Relaxed surfaces of HfN (Fm-3m)

Miller indices refer to the conventional cell with roughly a = 4.5 Å. A slab's termination, or an adsorbate's site, needn't be the most stable one. Unless it was free, the lattice is the bulk crystal's, which may come from another functional.

A (100) slab (4 Hf and 4 N atoms), relaxed in RPBE:
8
Lattice="3.2344 0 0 0 3.2344 0 0 0 21.8612" pbc="T T F"
N 0 0 7.44
Hf 1.617 1.617 7.608
Hf 0 0 9.811
N 1.617 1.617 9.756
Hf 1.617 1.617 12.05
N 0 0 12.105
Hf 0 0 14.253
N 1.617 1.617 14.422

A (100) slab with O added as an adsorbate (16 Hf, 16 N and 1 O atoms), relaxed in RPBE with the first 16 atoms held:
33
Lattice="6.4688 0 0 0 6.4688 0 0 0 21.8612" pbc="T T F"
N 0 0 6.19
N 3.234 0 6.19
N 0 3.234 6.19
N 3.234 3.234 6.19
Hf 1.617 1.617 6.358
Hf 4.852 1.617 6.358
Hf 1.617 4.852 6.358
Hf 4.852 4.852 6.358
N 1.617 1.617 8.506
N 4.852 1.617 8.506
N 1.617 4.852 8.506
N 4.852 4.852 8.506
Hf 0 0 8.561
Hf 3.234 0 8.561
Hf 0 3.234 8.561
Hf 3.234 3.234 8.561
Hf 1.584 1.584 10.763
Hf 4.884 1.584 10.763
Hf 1.584 4.884 10.763
Hf 4.884 4.884 10.763
N 0 0 10.858
N 3.234 0 10.887
N 0 3.234 10.887
N 3.234 3.234 10.918
Hf 3.234 0 13.005
Hf 0 3.234 13.005
Hf 3.235 3.235 13
N 1.64 1.64 13.09
N 4.829 1.64 13.089
N 1.64 4.829 13.089
N 4.829 4.829 13.089
Hf 0 0 13.576
O 0 0 15.375

A (100) slab with O added as an adsorbate (16 Hf, 16 N and 1 O atoms), relaxed in RPBE with the first 16 atoms held:
33
Lattice="6.4688 0 0 0 6.4688 0 0 0 21.8612" pbc="T T F"
N 0 0 6.19
N 3.234 0 6.19
N 0 3.234 6.19
N 3.234 3.234 6.19
Hf 1.617 1.617 6.358
Hf 4.852 1.617 6.358
Hf 1.617 4.852 6.358
Hf 4.852 4.852 6.358
N 1.617 1.617 8.506
N 4.852 1.617 8.506
N 1.617 4.852 8.506
N 4.852 4.852 8.506
Hf 0 0 8.561
Hf 3.234 0 8.561
Hf 0 3.234 8.561
Hf 3.234 3.234 8.561
Hf 1.617 1.575 10.749
Hf 1.617 4.893 10.749
Hf 4.852 1.561 10.775
Hf 4.852 4.908 10.775
N 3.256 3.234 10.862
N 6.447 3.234 10.862
N 3.236 0 10.973
N 6.467 0 10.973
N 1.617 1.769 12.929
N 1.617 4.7 12.929
Hf 3.241 3.234 12.955
Hf 6.462 3.234 12.955
N 4.852 1.609 13.198
N 4.852 4.86 13.198
Hf 0.124 0 13.307
Hf 3.11 0 13.307
O 1.617 0 14.72

A (100) slab (16 Hf and 16 N atoms), relaxed in RPBE with the first 16 atoms held:
32
Lattice="6.4688 0 0 0 6.4688 0 0 0 21.8612" pbc="T T F"
N 0 0 6.19
N 3.234 0 6.19
N 0 3.234 6.19
N 3.234 3.234 6.19
Hf 1.617 1.617 6.358
Hf 4.852 1.617 6.358
Hf 1.617 4.852 6.358
Hf 4.852 4.852 6.358
N 1.617 1.617 8.506
N 4.852 1.617 8.506
N 1.617 4.852 8.506
N 4.852 4.852 8.506
Hf 0 0 8.561
Hf 3.234 0 8.561
Hf 0 3.234 8.561
Hf 3.234 3.234 8.561
N 0 0 10.849
N 3.234 0 10.849
Hf 1.617 1.617 10.784
Hf 4.852 1.617 10.784
N 0 3.234 10.849
N 3.234 3.234 10.849
Hf 1.617 4.852 10.784
Hf 4.852 4.852 10.784
Hf 0 0 12.986
Hf 3.234 0 12.986
Hf 0 3.234 12.986
Hf 3.234 3.234 12.986
N 1.617 1.617 13.153
N 4.852 1.617 13.153
N 1.617 4.852 13.153
N 4.852 4.852 13.153
